Relaxed point defects in Te3Zn4Sb2 (P-4m2)

Each is one defect in a periodic cell, named by the atoms that it adds and removes. Nearby atoms may have rearranged, and its site needn't be the most stable one. Unless it was free, the lattice is the bulk crystal's, which may come from another functional.

One interstitial H atom (HSb16Te24Zn32, charge +1), relaxed in HSE06:
73
Lattice="8.6475 8.6475 0 -8.6475 8.6475 0 0 0 14.3443" pbc="T T T"
Te 2.241 2.241 0.031
Te 2.256 6.365 0.009
Te -2.277 10.89 0.01
Te 2.277 10.889 0.014
Te 2.256 15.011 0.017
Zn -2.269 8.614 1.321
Zn 6.384 8.622 1.308
Zn -6.407 8.625 1.37
Zn 2.266 8.622 1.355
Zn -2.252 4.304 1.668
Zn 2.202 4.309 1.7
Zn -2.253 12.958 1.685
Zn 2.208 12.953 1.695
Te -0.016 8.603 2.636
Te 8.615 8.615 2.657
Te -4.315 8.616 2.987
Te 4.343 8.61 2.979
Te -0.043 4.291 3.131
Te -0.038 12.95 3.133
Te 4.296 4.299 3.349
Te 4.301 12.953 3.339
Zn -0.094 10.604 4.342
Zn -0.125 1.957 4.383
Zn -0.087 6.619 4.378
Zn -0.102 15.28 4.396
Zn -4.399 6.557 4.738
Zn 4.259 6.556 4.74
Zn -4.433 10.684 4.729
Zn 4.267 10.685 4.711
Sb -6.664 7.201 5.835
Sb 1.988 7.198 5.827
Sb -6.685 10.039 5.831
Sb -2.145 9.989 5.813
Sb 1.995 10.033 5.786
Sb -2.136 7.176 5.88
Sb 6.502 7.201 5.895
Sb 6.493 10.044 5.898
H -1.76 12.179 8.316
Sb 1.413 2.048 8.432
Sb 1.435 6.575 8.435
Sb -1.294 10.495 8.405
Sb 1.53 10.692 8.399
Sb 1.438 15.216 8.435
Sb -1.424 2.104 8.454
Sb -1.405 6.614 8.483
Sb -1.39 15.267 8.469
Zn 2.04 4.304 9.564
Zn -2.046 4.352 9.623
Zn 2.086 12.974 9.578
Zn -6.682 8.636 9.917
Zn 2.036 8.622 9.919
Zn 6.677 8.696 9.946
Zn -2.06 13.226 9.92
Zn -2.035 8.56 10.125
Te 4.27 4.288 11.034
Te 4.326 12.954 10.988
Te -4.376 8.639 11.245
Te 4.342 8.627 11.204
Te 0.018 4.298 11.354
Te 0.068 12.911 11.383
Te 0.053 8.631 11.686
Te 0.009 17.271 11.68
Zn -4.346 6.387 12.675
Zn 4.306 6.415 12.677
Zn -4.345 10.852 12.721
Zn 4.322 10.855 12.655
Zn -0.006 2.229 13.016
Zn 0.003 6.359 13.01
Zn 0.003 15.027 13.02
Zn 0.001 10.855 13.068
Te -2.276 6.361 14.325
Te 6.369 10.89 14.335
Te -2.274 15 14.328

One interstitial H atom (HSb16Te24Zn32, atomic moments summing to 0.5 μB), loosely relaxed in HSE06:
73
Lattice="8.6475 8.6475 0 -8.6475 8.6475 0 0 0 14.3443" pbc="T T T"
Te 2.233 6.381 0.045
Te -6.392 10.883 0.034
Zn -2.254 8.626 1.328
Zn 6.415 8.622 1.3
Zn -6.398 8.604 1.355
Zn 2.25 8.653 1.364
Zn -2.235 4.313 1.664
Zn 2.216 4.306 1.708
Zn -2.228 12.946 1.692
Zn 2.215 12.961 1.671
Te -0.014 8.626 2.665
Te -0.012 17.266 2.666
Te 4.363 8.595 2.95
Te -4.316 8.608 2.98
Te -0.031 4.293 3.14
Te -0.013 12.943 3.148
Te 4.31 12.955 3.322
Te -4.33 12.934 3.352
Zn -0.08 1.962 4.402
Zn -0.073 6.626 4.391
Zn -0.077 10.607 4.411
Zn -0.08 15.277 4.402
Zn -4.374 6.554 4.749
Zn 4.287 6.55 4.741
Zn -4.374 10.669 4.745
Zn 4.304 10.669 4.668
Sb 2.015 7.192 5.831
Sb 2.061 10.031 5.793
Sb -6.644 7.203 5.85
Sb -2.117 7.179 5.898
Sb 6.526 7.216 5.9
Sb -6.644 10.047 5.854
Sb -2.12 10.017 5.882
Sb 6.522 10.06 5.899
Sb 1.443 6.549 8.43
Sb 1.722 10.644 8.413
Sb -1.263 10.745 8.417
Sb 1.434 15.193 8.444
Sb 1.433 2.044 8.45
Sb -1.409 2.102 8.468
Sb -1.393 6.625 8.496
Sb -1.404 15.242 8.478
H -2.854 11.874 8.593
Zn 2.043 4.298 9.609
Zn -2.052 4.362 9.616
Zn 2.097 12.936 9.557
Zn -2.245 13.106 9.694
Zn -6.634 8.617 9.919
Zn 2.086 8.578 9.929
Zn -1.959 8.737 9.944
Zn 6.712 8.678 9.951
Te -4.319 4.332 11.002
Te 4.213 4.363 11.128
Te 4.383 8.621 11.243
Te -4.3 8.664 11.194
Te -0.038 12.891 11.269
Te -0.004 4.297 11.369
Te 0.06 8.63 11.644
Te -8.601 8.616 11.681
Zn 4.326 10.871 12.649
Zn -4.317 6.428 12.65
Zn -4.337 10.856 12.703
Zn 4.308 6.447 12.764
Zn 0.002 14.961 12.939
Zn 0.007 2.224 13.019
Zn 0.005 6.386 12.991
Zn 0.001 10.869 12.988
Te -2.263 6.372 14.326
Te -2.258 10.891 14.342
Te 2.261 10.901 14.332
Te 6.378 10.897 14.332
Te -2.23 14.992 14.342
Te 2.252 15.008 14.314

One interstitial H atom (HSb16Te24Zn32, charge -1), loosely relaxed in HSE06:
73
Lattice="8.6475 8.6475 0 -8.6475 8.6475 0 0 0 14.3443" pbc="T T T"
Zn -6.297 8.634 1.389
Zn -2.315 8.626 1.352
Zn 2.348 8.651 1.39
Zn 6.336 8.662 1.356
Zn -2.234 4.32 1.642
Zn 2.222 12.967 1.648
Zn 2.208 4.324 1.687
Zn -2.223 12.971 1.684
Te 0.003 0.009 2.607
Te 0 8.642 2.605
Te 4.359 8.511 3.046
Te -4.287 8.777 3.045
Te -0.04 4.324 3.138
Te 0.006 12.97 3.141
Te 4.309 4.317 3.279
Te 4.314 12.967 3.3
Zn -0.053 1.958 4.392
Zn -0.068 6.694 4.388
Zn -0.071 10.6 4.378
Zn -0.064 15.343 4.377
Zn -4.372 6.634 4.594
Zn 4.277 10.65 4.598
Zn 4.281 5.772 5.572
Zn -4.361 11.55 5.608
Sb 2.06 7.159 5.836
Sb -6.599 7.273 5.821
Sb 2.044 10.021 5.82
Sb -6.574 10.135 5.841
Sb 6.489 7.173 5.857
Sb -2.158 7.256 5.87
Sb 6.497 10.041 5.867
Sb -2.166 10.121 5.861
H 4.312 4.343 6.617
Sb 1.389 2.072 8.421
Sb 1.39 6.57 8.421
Sb -1.34 10.718 8.43
Sb 1.493 10.702 8.418
Sb -1.342 15.221 8.435
Sb 1.494 15.237 8.418
Sb -1.441 2.059 8.451
Sb -1.44 6.589 8.45
Zn -2.045 4.325 9.606
Zn 2.065 4.32 9.564
Zn -2.001 12.967 9.58
Zn 2.092 12.969 9.574
Zn 2.019 8.622 9.906
Zn 6.696 8.618 9.925
Zn -6.63 8.668 9.907
Zn -1.951 8.676 9.923
Te -4.297 12.968 10.948
Te -4.308 4.321 10.986
Te 4.346 8.625 11.184
Te -4.301 8.666 11.184
Te 0.016 4.321 11.342
Te 0.039 12.969 11.345
Te -8.61 8.643 11.655
Te 0.038 8.646 11.654
Zn -4.316 6.429 12.639
Zn 4.337 6.397 12.649
Zn 4.331 10.861 12.641
Zn -4.312 10.893 12.65
Zn 0.023 2.244 12.993
Zn 0.021 6.398 12.991
Zn 0.009 10.894 12.997
Zn 0.012 15.042 12.997
Te -2.252 2.258 14.308
Te -6.37 6.393 14.327
Te -2.255 6.382 14.308
Te 2.275 6.392 14.337
Te -6.371 10.898 14.342
Te -2.255 10.906 14.331
Te 2.275 10.893 14.327
Te -2.252 15.032 14.329
